Relaxed surfaces of CsTi10Ge10Sb10 (I4/mmm)

Miller indices refer to the conventional cell with roughly a = 3.7 Å, c = 90.3 Å. A slab's termination, or an adsorbate's site, needn't be the most stable one. Unless it was free, the lattice is the bulk crystal's, which may come from another functional.

A (001) slab (2 Cs, 20 Ge, 20 Sb and 20 Ti atoms), relaxed in r2SCAN+rVV10:
62
Lattice="5.2086 0 0 0 5.2086 0 0 0 61.5726" pbc="T T F"
Cs 0 0 8.424
Sb 2.604 0 11.119
Sb 0 2.604 11.119
Ti 0 0 12.329
Ti 2.604 2.604 12.281
Ge 1.304 1.304 14.354
Ge 3.904 1.304 14.354
Ge 1.304 3.904 14.354
Ge 3.904 3.904 14.354
Ti 2.604 0 16.379
Ti 0 2.604 16.379
Sb 0 0 17.516
Sb 2.604 2.604 17.52
Sb 2.604 0 19.413
Sb 0 2.604 19.413
Ti 0 0 20.548
Ti 2.604 2.604 20.548
Ge 1.302 1.302 22.574
Ge 3.906 1.302 22.574
Ge 1.302 3.906 22.574
Ge 3.906 3.906 22.574
Ti 2.604 0 24.604
Ti 0 2.604 24.604
Sb 0 0 25.731
Sb 2.604 2.604 25.731
Sb 2.604 0 27.63
Sb 0 2.604 27.63
Ti 0 0 28.757
Ti 2.604 2.604 28.757
Ge 1.302 1.302 30.786
Ge 3.906 1.302 30.786
Ge 1.302 3.906 30.786
Ge 3.906 3.906 30.786
Ti 2.604 0 32.816
Ti 0 2.604 32.816
Sb 0 0 33.942
Sb 2.604 2.604 33.942
Sb 2.604 0 35.842
Sb 0 2.604 35.842
Ti 0 0 36.969
Ti 2.604 2.604 36.969
Ge 1.302 1.302 38.998
Ge 3.906 1.302 38.998
Ge 1.302 3.906 38.998
Ge 3.906 3.906 38.998
Ti 2.604 0 41.025
Ti 0 2.604 41.025
Sb 0 0 42.16
Sb 2.604 2.604 42.16
Sb 2.604 0 44.053
Sb 0 2.604 44.056
Ti 0 0 45.194
Ti 2.604 2.604 45.194
Ge 1.304 1.3 47.218
Ge 3.904 1.3 47.218
Ge 1.304 3.908 47.218
Ge 3.904 3.908 47.218
Ti 0 2.604 49.244
Ti 2.604 0 49.291
Sb 0 0 50.454
Sb 2.604 2.604 50.454
Cs 0 2.604 53.149

A (1 0 13) slab (4 Cs, 40 Ge, 40 Sb and 40 Ti atoms), relaxed in r2SCAN+rVV10:
124
Lattice="3.683 0 0 -1.8415 51.1417 0 0 0 30.4322" pbc="T T F"
Sb 0 8.454 8.31
Ge 0 4.494 8.384
Sb 0 17.412 8.834
Ge 0 13.495 8.911
Ti 0 2.001 9.365
Ti 1.842 6.441 9.371
Ge 0 22.453 9.433
Sb 0 26.376 9.354
Ti 0 10.976 9.743
Ti 1.842 15.394 9.904
Sb 0 35.378 9.933
Sb 1.842 0.084 10.024
Ge 1.842 3.855 10.028
Ge 0 31.432 9.965
Cs 1.842 47.802 9.981
Ti 0 19.931 10.268
Ti 1.842 24.354 10.423
Ge 1.842 12.779 10.532
Ge 0 40.396 10.637
Sb 1.842 9.094 10.7
Sb 0 44.252 10.669
Ti 0 28.9 10.789
Ti 1.842 33.332 10.968
Ge 1.842 21.735 11.052
Sb 1.842 18.045 11.221
Ti 0 37.879 11.421
Sb 0 6.529 11.509
Ge 1.842 30.705 11.579
Sb 1.842 27.01 11.739
Ti 1.842 42.266 11.712
Ge 0 2.969 11.759
Sb 0 15.469 12.035
Ti 0 0.27 12.295
Ge 0 11.881 12.26
Sb 1.842 35.971 12.326
Ge 1.842 39.676 12.256
Sb 0 24.427 12.554
Ti 1.842 4.721 12.676
Ge 0 20.835 12.781
Ti 0 9.231 12.928
Sb 0 33.388 13.098
Ti 1.842 13.663 13.202
Ge 1.842 2.048 13.3
Ge 0 29.796 13.305
Sb 0 49.46 13.283
Ti 0 18.18 13.451
Cs 1.842 46.044 13.602
Ti 1.842 22.618 13.721
Sb 0 42.5 13.847
Ge 1.842 11.015 13.869
Ge 0 38.78 13.943
Sb 1.842 7.38 14.033
Ti 0 27.137 13.969
Ti 1.842 31.576 14.251
Ge 1.842 19.968 14.389
Sb 1.842 16.326 14.56
Ti 0 36.118 14.551
Sb 0 4.838 14.823
Ge 0 1.184 14.917
Ge 1.842 28.922 14.91
Ti 1.842 40.557 14.935
Sb 1.842 25.283 15.078
Sb 0 13.791 15.354
Ge 0 10.151 15.522
Ge 1.842 37.889 15.515
Ti 1.842 49.658 15.497
Sb 1.842 34.236 15.61
Ti 1.842 2.955 15.882
Sb 0 22.748 15.872
Ge 0 19.106 16.043
Ti 0 7.498 16.181
Sb 0 31.693 16.399
Ge 1.842 0.294 16.489
Ti 1.842 11.937 16.463
Ge 0 28.059 16.563
Sb 0 47.715 16.585
Ti 0 16.455 16.711
Cs 1.842 44.171 16.83
Ti 1.842 20.894 16.981
Ge 1.842 9.278 17.127
Ge 0 37.025 17.132
Sb 0 40.756 17.149
Ti 0 25.411 17.23
Sb 1.842 5.685 17.335
Ti 1.842 29.842 17.504
Ge 1.842 18.239 17.651
Ti 0 34.352 17.757
Sb 1.842 14.647 17.878
Sb 0 3.103 18.106
Ti 1.842 38.803 18.137
Ge 1.842 27.192 18.172
Ge 1.842 50.539 18.176
Sb 1.842 23.605 18.397
Sb 0 12.063 18.693
Ge 1.842 36.104 18.674
Ti 1.842 47.95 18.72
Ge 0 8.368 18.853
Sb 1.842 32.544 18.923
Ti 1.842 1.195 19.011
Sb 0 21.028 19.211
Ge 0 17.338 19.38
Ti 0 5.741 19.464
Ti 1.842 10.173 19.643
Sb 0 29.98 19.732
Sb 0 45.963 19.763
Ge 0 49.819 19.795
Ge 0 26.295 19.9
Ti 0 14.72 20.009
Ti 1.842 19.143 20.165
Ge 0 35.218 20.404
Sb 0 38.989 20.408
Sb 1.842 3.696 20.499
Ge 1.842 7.642 20.467
Ti 0 23.68 20.528
Cs 1.842 42.413 20.451
Ti 1.842 28.098 20.689
Ge 1.842 16.62 20.999
Sb 1.842 12.697 21.078
Ti 0 32.633 21.061
Ti 1.842 37.073 21.068
Ge 1.842 25.578 21.521
Sb 1.842 21.661 21.599
Ge 1.842 34.58 22.048
Sb 1.842 30.619 22.122

A (1 1 14) slab (5 Cs, 50 Ge, 50 Sb and 50 Ti atoms), relaxed in r2SCAN+rVV10 with the first 59 atoms held:
155
Lattice="5.2086 0 0 0 48.7309 0 0 0 29.5776" pbc="T T F"
Sb 0 11.209 12.401
Ti 0 25.583 12.583
Ti 2.604 12.252 12.821
Ge 1.302 23.215 13.031
Ge 3.906 23.215 13.031
Sb 2.604 26.632 13.006
Ti 0 47.553 13.02
Sb 2.604 19.801 13.058
Ti 2.604 34.201 13.251
Sb 2.604 48.61 13.447
Ti 0 20.844 13.479
Sb 2.604 41.697 13.466
Ge 1.302 45.192 13.472
Ge 3.906 45.192 13.472
Ti 2.604 7.428 13.684
Sb 0 28.392 13.716
Ge 1.302 31.811 13.691
Ge 3.906 31.811 13.691
Sb 0 35.306 13.696
Ti 0 42.802 13.912
Ge 1.302 5.057 14.131
Ge 3.906 5.057 14.131
Sb 0 8.471 14.104
Ti 2.604 29.449 14.142
Sb 0 1.639 14.157
Ti 0 16.019 14.341
Ti 2.604 2.688 14.58
Sb 2.604 10.235 14.816
Ge 1.302 13.649 14.789
Ge 3.906 13.649 14.789
Sb 2.604 17.062 14.762
Cs 2.604 38.014 14.789
Ti 2.604 24.609 14.998
Ti 0 11.278 15.237
Ge 1.302 22.241 15.447
Ge 3.906 22.241 15.447
Sb 0 25.658 15.421
Ti 2.604 46.579 15.436
Sb 0 18.826 15.473
Ti 0 33.227 15.666
Ti 2.604 19.869 15.894
Sb 0 40.723 15.881
Ge 1.302 44.217 15.887
Ge 3.906 44.217 15.887
Sb 0 47.636 15.862
Ti 0 6.454 16.099
Sb 2.604 27.418 16.131
Ge 1.302 30.837 16.106
Ge 3.906 30.837 16.106
Sb 2.604 34.331 16.111
Ti 2.604 41.827 16.327
Ge 1.302 4.082 16.546
Ge 3.906 4.082 16.546
Sb 2.604 7.497 16.519
Sb 2.604 0.665 16.572
Ti 0 28.475 16.557
Ti 2.604 15.045 16.756
Ti 0 1.714 16.995
Sb 0 16.088 17.177
Ti 0 0.673 8.386
Sb 2.604 1.567 8.351
Sb 2.604 44.282 8.452
Sb 0 9.642 8.645
Ge 1.282 47.074 8.605
Ge 3.927 47.074 8.605
Cs 2.604 40.564 8.919
Ti 2.604 9.241 9.047
Sb 0 3.683 9.243
Ge 1.311 6.891 9.186
Ge 3.898 6.891 9.186
Sb 2.604 18.23 9.288
Ti 0 44.705 9.293
Ti 0 17.832 9.703
Ti 2.604 4.547 9.807
Sb 2.604 12.121 9.886
Ge 1.291 15.482 9.864
Ge 3.918 15.482 9.864
Sb 0 26.841 9.939
Ti 2.604 26.437 10.361
Ti 0 13.168 10.479
Sb 0 20.722 10.542
Ge 1.317 24.08 10.542
Ge 3.892 24.08 10.542
Ti 2.604 48.532 10.633
Sb 2.604 35.931 10.727
Sb 0 42.574 10.977
Sb 0 0.876 11.051
Ti 2.604 21.769 11.145
Ti 0 35.03 11.096
Ge 1.303 46.194 11.074
Ge 3.906 46.194 11.074
Sb 2.604 29.343 11.202
Ge 1.288 32.676 11.247
Ge 3.921 32.676 11.247
Ti 0 8.393 11.291
Ti 2.604 43.806 11.487
Sb 2.604 2.574 11.719
Ge 1.309 6.043 11.68
Ge 3.899 6.043 11.68
Sb 2.604 9.493 11.697
Ti 0 30.372 11.81
Ti 2.604 16.987 11.94
Ti 0 3.666 12.109
Cs 0 38.96 12.101
Ge 1.296 14.635 12.348
Ge 3.912 14.635 12.348
Sb 0 18.078 12.35
Sb 0 9.22 17.228
Ge 1.296 12.663 17.23
Ge 3.912 12.663 17.23
Ti 0 23.632 17.469
Cs 0 37.068 17.477
Ti 2.604 10.31 17.638
Ti 0 45.656 17.767
Sb 2.604 17.805 17.881
Ge 1.309 21.254 17.898
Ge 3.899 21.254 17.898
Sb 2.604 24.723 17.858
Ti 2.604 32.222 18.09
Ti 0 18.905 18.287
Ge 1.288 43.352 18.33
Ge 3.921 43.352 18.33
Ti 2.604 5.528 18.433
Sb 2.604 46.685 18.376
Sb 0 26.422 18.527
Ge 1.303 29.834 18.504
Ge 3.906 29.834 18.504
Ti 0 40.998 18.482
Sb 0 33.455 18.601
Ti 2.604 27.497 18.944
Sb 2.604 40.097 18.851
Ge 1.317 3.218 19.036
Ge 3.892 3.218 19.036
Sb 0 6.575 19.036
Ti 0 14.129 19.098
Ti 2.604 0.861 19.217
Sb 0 0.456 19.639
Ge 1.291 11.816 19.714
Ge 3.918 11.816 19.714
Sb 2.604 15.177 19.692
Ti 2.604 22.75 19.77
Ti 0 9.465 19.875
Sb 2.604 9.067 20.29
Sb 0 23.614 20.334
Ti 0 31.324 20.284
Ge 1.311 20.407 20.392
Ge 3.898 20.407 20.392
Ti 2.604 18.056 20.531
Cs 2.604 35.465 20.659
Sb 0 17.655 20.933
Ge 1.282 28.955 20.973
Ge 3.927 28.955 20.973
Sb 2.604 31.746 21.125
Sb 2.604 25.731 21.226
Ti 0 26.624 21.191

A (118) slab (5 Cs, 50 Ge, 50 Sb and 50 Ti atoms), relaxed in r2SCAN+rVV10 with the first 63 atoms held:
155
Lattice="5.2086 0 0 2.6043 46.3776 0 0 0 30.2293" pbc="T T F"
Ti 5.209 37.106 12.579
Ti 2.604 3.296 12.803
Sb 5.209 14.849 12.794
Sb 2.604 38.267 12.846
Ge 1.302 9.627 12.926
Ge 3.906 9.627 12.926
Ti 2.604 15.945 13.046
Sb 5.209 4.407 13.059
Ti 2.604 28.49 13.265
Ge 3.906 34.814 13.387
Ge 6.511 34.814 13.387
Sb 2.604 6.256 13.485
Sb 5.209 29.592 13.52
Cs 5.209 41.113 13.502
Ge 1.302 1.034 13.618
Ge 3.906 1.034 13.618
Ti 5.209 7.358 13.74
Sb 2.604 31.442 13.946
Ti 5.209 19.903 13.959
Ge 3.906 26.221 14.079
Ge 6.511 26.221 14.079
Sb 2.604 20.999 14.211
Ti 5.209 32.552 14.202
Sb 2.604 43.959 14.159
Ti 5.209 45.12 14.426
Sb 5.209 22.853 14.639
Ti 2.604 11.315 14.652
Ge 1.302 17.632 14.771
Ge 3.906 17.632 14.771
Sb 5.209 12.411 14.904
Ti 2.604 23.949 14.891
Ti 2.604 36.521 15.117
Ti 5.209 2.711 15.341
Sb 2.604 14.264 15.331
Sb 5.209 37.682 15.384
Ge 1.302 9.042 15.464
Ge 3.906 9.042 15.464
Sb 2.604 3.822 15.597
Ti 5.209 15.36 15.584
Ti 5.209 27.905 15.803
Ge 3.906 34.229 15.925
Ge 6.511 34.229 15.925
Sb 5.209 5.671 16.023
Cs 2.604 40.528 16.04
Sb 2.604 29.008 16.057
Ge 1.302 0.449 16.156
Ge 3.906 0.449 16.156
Ti 2.604 6.773 16.277
Ti 2.604 19.318 16.496
Sb 5.209 30.857 16.483
Ge 3.906 25.636 16.616
Ge 6.511 25.636 16.616
Sb 5.209 20.414 16.749
Ti 2.604 31.967 16.74
Sb 5.209 43.374 16.696
Ti 2.604 44.535 16.964
Ti 5.209 10.73 17.189
Sb 2.604 22.268 17.176
Ge 1.302 17.047 17.309
Ge 3.906 17.047 17.309
Sb 2.604 11.826 17.442
Ti 5.209 23.364 17.429
Ti 5.209 35.936 17.654
Sb 5.209 29.967 7.967
Ti 2.604 29.597 8.41
Ge 3.879 35.949 8.39
Ge 6.538 35.949 8.39
Sb 2.604 21.306 8.632
Sb 2.604 32.648 8.759
Ge 3.892 27.276 8.919
Ge 6.525 27.276 8.919
Ti 5.209 20.964 9.092
Ti 5.209 33.721 9.2
Sb 5.209 12.697 9.317
Sb 5.209 23.954 9.448
Ge 1.29 18.666 9.615
Ge 3.919 18.666 9.615
Sb 5.209 38.406 9.731
Ti 2.604 12.37 9.793
Ti 2.604 25.072 9.894
Cs 2.604 41.851 9.93
Sb 2.604 4.35 10.097
Sb 2.604 15.354 10.163
Ti 2.604 37.543 10.242
Ge 1.314 10.081 10.333
Ge 3.894 10.081 10.333
Ti 5.209 3.8 10.473
Ti 5.209 16.479 10.59
Ti 5.209 29.061 10.746
Sb 5.209 6.829 10.875
Ge 3.913 35.331 10.884
Ge 6.505 35.331 10.884
Ge 1.283 1.512 11.022
Ge 3.926 1.512 11.022
Sb 2.604 30.17 10.996
Ti 2.604 7.888 11.284
Ti 2.604 20.474 11.436
Sb 5.209 31.973 11.391
Sb 5.209 44.884 11.402
Ge 3.899 26.803 11.504
Ge 6.519 26.803 11.504
Sb 5.209 21.611 11.672
Ti 2.604 33.079 11.659
Ti 5.209 11.889 12.135
Sb 2.604 23.386 12.085
Ti 2.604 45.658 12.079
Ge 1.295 18.22 12.203
Ge 3.913 18.22 12.203
Ti 5.209 24.524 12.32
Sb 2.604 13.041 12.367
Sb 2.604 37.233 17.827
Ti 2.604 2.148 17.887
Sb 5.209 13.637 17.868
Ge 1.309 8.454 18.034
Ge 3.899 8.454 18.034
Sb 5.209 3.289 18.139
Ti 2.604 14.784 18.103
Ti 2.604 27.355 18.248
Sb 2.604 5.066 18.56
Ge 3.905 33.677 18.555
Ge 6.512 33.677 18.555
Sb 5.209 28.456 18.686
Ge 3.896 46.26 18.702
Ge 6.521 46.26 18.702
Ti 5.209 6.2 18.796
Ti 5.209 18.776 18.945
Cs 5.209 39.855 19.016
Ti 5.209 31.419 19.079
Sb 2.604 42.704 19.083
Ge 3.892 25.171 19.211
Ge 6.525 25.171 19.211
Sb 2.604 19.906 19.373
Sb 2.604 31.029 19.52
Ti 5.209 44.013 19.521
Ti 2.604 10.192 19.645
Ti 2.604 22.879 19.76
Ge 1.289 16.592 19.9
Ge 3.92 16.592 19.9
Ti 2.604 35.593 19.87
Sb 5.209 11.316 20.075
Sb 5.209 22.555 20.244
Ti 5.209 1.598 20.325
Ti 5.209 14.302 20.443
Ge 1.315 8.004 20.623
Ge 3.893 8.004 20.623
Sb 5.209 36.166 20.676
Sb 2.604 2.702 20.768
Sb 2.604 13.976 20.92
Ti 2.604 5.702 21.14
Ge 3.891 45.776 21.229
Ge 6.527 45.776 21.229
Sb 5.209 5.357 21.595
Ti 2.604 43.411 21.595
Sb 5.209 42.613 22.145
Cs 2.604 39.189 22.342

A (112) slab (4 Cs, 40 Ge, 40 Sb and 40 Ti atoms), relaxed in r2SCAN+rVV10 with the first 46 atoms held:
124
Lattice="5.2086 0 0 0 45.2675 0 0 0 26.5455" pbc="T T F"
Ti 0 7.722 11.497
Ge 1.302 30.385 11.499
Ge 3.906 30.385 11.499
Sb 2.604 8.86 11.563
Sb 0 10.754 11.672
Ti 2.604 11.883 11.737
Ti 0 15.937 11.971
Sb 2.604 17.06 12.036
Ge 1.302 38.59 11.972
Ge 3.906 38.59 11.972
Sb 0 18.959 12.145
Ti 2.604 20.082 12.21
Ti 0 24.137 12.443
Sb 2.604 25.26 12.508
Sb 0 27.159 12.617
Ge 1.302 5.629 12.681
Ge 3.906 5.629 12.681
Ti 2.604 28.282 12.682
Ti 0 32.335 12.916
Sb 2.604 33.465 12.981
Sb 0 35.359 13.09
Ge 1.302 13.834 13.154
Ge 3.906 13.834 13.154
Ti 2.604 36.497 13.156
Ti 0 40.563 13.39
Sb 2.604 41.753 13.458
Ge 1.302 22.034 13.626
Ge 3.906 22.034 13.626
Cs 0 44.668 13.626
Sb 2.604 2.316 13.795
Ti 0 3.506 13.863
Ti 2.604 7.572 14.097
Ge 1.302 30.235 14.099
Ge 3.906 30.235 14.099
Sb 0 8.71 14.163
Sb 2.604 10.604 14.272
Ti 0 11.734 14.337
Ti 2.604 15.787 14.571
Sb 0 16.91 14.635
Ge 1.302 38.44 14.572
Ge 3.906 38.44 14.572
Sb 2.604 18.809 14.745
Ti 0 19.932 14.81
Ti 2.604 23.987 15.043
Sb 0 25.11 15.108
Sb 2.604 27.009 15.217
Cs 0 44.983 7.172
Sb 2.604 41.648 7.946
Sb 2.604 3.016 8.329
Ge 1.307 22.341 8.526
Ge 3.901 22.341 8.526
Ti 0 40.926 8.638
Sb 0 8.787 8.783
Sb 2.604 11.128 8.913
Sb 0 16.432 9.021
Ge 1.3 30.531 8.972
Ge 3.909 30.531 8.972
Ti 0 3.655 9.071
Ti 2.604 7.896 9.087
Ti 0 11.939 9.296
Sb 2.604 19.172 9.422
Ge 1.288 38.647 9.39
Ge 3.921 38.647 9.39
Ti 2.604 16.143 9.55
Ti 0 20.281 9.681
Sb 0 25.071 9.666
Ti 2.604 24.237 9.919
Sb 2.604 27.497 9.903
Ge 1.309 5.755 10.038
Ge 3.9 5.755 10.038
Ti 0 28.476 10.146
Sb 0 33.343 10.194
Ti 2.604 32.435 10.365
Sb 2.604 35.619 10.446
Ge 1.297 13.979 10.453
Ge 3.912 13.979 10.453
Cs 2.604 44.838 10.534
Ti 0 36.634 10.649
Ti 2.604 40.658 10.733
Sb 0 42.034 11.001
Ge 1.3 22.163 11.068
Ge 3.909 22.163 11.068
Sb 0 2.308 11.319
Ti 2.604 3.645 11.285
Ge 1.299 5.505 15.228
Ge 3.91 5.505 15.228
Ti 0 28.099 15.276
Ti 2.604 32.211 15.513
Sb 0 33.347 15.511
Ge 1.299 13.703 15.711
Ge 3.909 13.703 15.711
Sb 2.604 35.221 15.651
Ti 0 36.341 15.769
Ti 2.604 40.401 15.788
Ti 2.604 3.444 16.244
Ge 1.298 21.888 16.322
Ge 3.911 21.888 16.322
Sb 0 41.194 16.391
Ti 0 7.38 16.642
Sb 2.604 8.416 16.828
Ge 1.301 30.094 16.784
Ge 3.908 30.094 16.784
Sb 0 2.677 16.884
Ti 2.604 11.628 16.861
Sb 0 10.794 17.122
Ti 0 15.588 17.101
Ti 2.604 19.727 17.231
Ge 1.333 38.354 17.187
Ge 3.875 38.354 17.187
Cs 2.604 44.509 17.223
Sb 2.604 16.699 17.356
Ti 0 23.925 17.486
Ti 2.604 27.939 17.709
Ge 1.329 5.329 17.793
Ge 3.88 5.329 17.793
Sb 0 19.447 17.763
Sb 2.604 24.733 17.876
Ti 0 32.2 17.891
Sb 0 27.063 18.006
Ti 2.604 36.205 18.124
Ge 1.306 13.525 18.25
Ge 3.902 13.525 18.25
Sb 2.604 32.456 18.46
Sb 0 35.197 18.509

A (1 1 16) slab (5 Cs, 50 Ge, 50 Sb and 50 Ti atoms), relaxed in r2SCAN+rVV10 with the first 63 atoms held:
155
Lattice="5.2086 0 0 2.6043 49.7638 0 0 0 29.732" pbc="T T F"
Ti 2.604 40.414 12.5
Ti 5.209 22.19 12.702
Ti 2.604 4.003 12.92
Sb 2.604 16.391 12.896
Ge 1.302 19.803 13.035
Ge 3.906 19.803 13.035
Cs 5.209 35.59 13.143
Sb 2.604 47.962 13.112
Sb 2.604 23.218 13.175
Ge 1.302 1.612 13.252
Ge 3.906 1.612 13.252
Sb 5.209 5.024 13.391
Ti 5.209 17.413 13.367
Ti 5.209 48.989 13.585
Ti 2.604 30.765 13.787
Ti 5.209 12.552 13.994
Sb 5.209 24.941 13.97
Ge 3.906 28.357 14.11
Ge 6.511 28.357 14.11
Sb 2.604 6.752 14.187
Ti 5.209 44.113 14.205
Ge 1.302 10.163 14.326
Ge 3.906 10.163 14.326
Sb 5.209 31.847 14.286
Ti 2.604 25.976 14.447
Sb 2.604 38.242 14.366
Sb 2.604 13.573 14.465
Ge 3.906 41.732 14.541
Ge 6.511 41.732 14.541
Ti 5.209 7.773 14.658
Sb 2.604 45.148 14.682
Ti 5.209 39.324 14.865
Ti 2.604 21.1 15.067
Ti 5.209 2.913 15.285
Sb 5.209 15.301 15.261
Ge 1.302 18.713 15.4
Ge 3.906 18.713 15.4
Sb 5.209 22.127 15.54
Cs 2.604 34.499 15.508
Sb 5.209 46.871 15.477
Ge 1.302 0.522 15.617
Ge 3.906 0.522 15.617
Ti 2.604 16.322 15.732
Sb 2.604 3.934 15.756
Ti 2.604 47.899 15.95
Ti 5.209 29.675 16.152
Sb 2.604 23.851 16.335
Ti 2.604 11.462 16.359
Ge 3.906 27.266 16.476
Ge 6.511 27.266 16.476
Sb 5.209 5.661 16.552
Ti 2.604 43.023 16.57
Ge 1.302 9.072 16.691
Ge 3.906 9.072 16.691
Sb 2.604 30.757 16.651
Sb 5.209 37.152 16.731
Sb 5.209 12.483 16.83
Ti 5.209 24.886 16.812
Ge 3.906 40.642 16.906
Ge 6.511 40.642 16.906
Ti 2.604 6.683 17.023
Sb 5.209 44.058 17.047
Ti 2.604 38.234 17.23
Sb 5.209 6.375 7.972
Sb 5.209 0.275 8.328
Ge 1.308 3.62 8.418
Ge 3.9 3.62 8.418
Ti 2.604 5.969 8.365
Ti 2.604 1.275 8.977
Sb 2.604 14.986 9.049
Sb 2.604 8.842 9.332
Sb 2.604 47.217 9.268
Ti 5.209 14.574 9.446
Ge 1.289 12.218 9.493
Ge 3.919 12.218 9.493
Sb 2.604 41.113 9.466
Ti 5.209 46.277 9.626
Cs 2.604 37.263 9.824
Ge 3.929 43.888 9.81
Ge 6.488 43.888 9.81
Ti 5.209 9.873 10.003
Sb 5.209 23.577 10.124
Ti 5.209 41.481 10.337
Sb 5.209 17.427 10.426
Ti 2.604 23.151 10.524
Ti 5.209 5.054 10.57
Ge 1.317 20.787 10.59
Ge 3.892 20.787 10.59
Sb 5.209 48.948 10.742
Ge 1.307 2.688 10.872
Ge 3.901 2.688 10.872
Sb 2.604 6.136 11.018
Ti 2.604 18.451 11.081
Ti 5.209 0.292 11.162
Sb 2.604 32.638 11.38
Sb 2.604 26.016 11.505
Ti 2.604 13.629 11.642
Ge 3.922 29.346 11.713
Ge 6.496 29.346 11.713
Ti 5.209 31.713 11.678
Sb 5.209 7.783 11.797
Ge 1.295 11.256 11.93
Ge 3.913 11.256 11.93
Sb 5.209 39.237 11.897
Ti 2.604 45.196 11.889
Sb 5.209 14.704 12.102
Ti 5.209 27.015 12.163
Ge 3.904 42.841 12.2
Ge 6.513 42.841 12.2
Ti 2.604 8.86 12.258
Sb 5.209 46.173 12.308
Ti 5.209 20.002 17.488
Ti 2.604 1.831 17.572
Sb 2.604 14.163 17.618
Ge 1.309 17.607 17.801
Ge 3.899 17.607 17.801
Sb 2.604 21.073 17.929
Ge 3.936 49.234 18.001
Ge 6.481 49.234 18.001
Ti 5.209 15.241 18.074
Ti 5.209 46.805 18.137
Sb 5.209 2.844 18.224
Cs 5.209 33.428 18.17
Ti 2.604 28.554 18.527
Sb 2.604 45.859 18.468
Ti 5.209 10.424 18.645
Sb 5.209 22.738 18.679
Ge 3.906 26.148 18.822
Ge 6.512 26.148 18.822
Ti 5.209 42.002 18.826
Ge 1.287 8.088 19.138
Ge 3.922 8.088 19.138
Ti 2.604 23.791 19.147
Sb 5.209 29.76 19.099
Ti 5.209 5.722 19.202
Sb 2.604 11.443 19.294
Ti 5.209 37.323 19.346
Ge 3.908 39.674 19.31
Ge 6.509 39.674 19.31
Sb 2.604 42.985 19.435
Sb 2.604 5.297 19.597
Ti 2.604 19.01 19.744
Sb 2.604 36.41 19.677
Ti 2.604 14.284 20.276
Ge 1.311 16.638 20.25
Ge 3.898 16.638 20.25
Sb 5.209 19.846 20.35
Sb 5.209 13.865 20.658
Ti 5.209 27.547 20.673
Ge 3.927 25.147 21.245
Ge 6.49 25.147 21.245
Sb 2.604 21.916 21.34
Ti 5.209 22.809 21.35
Cs 2.604 31.648 21.285
Sb 2.604 27.925 21.535
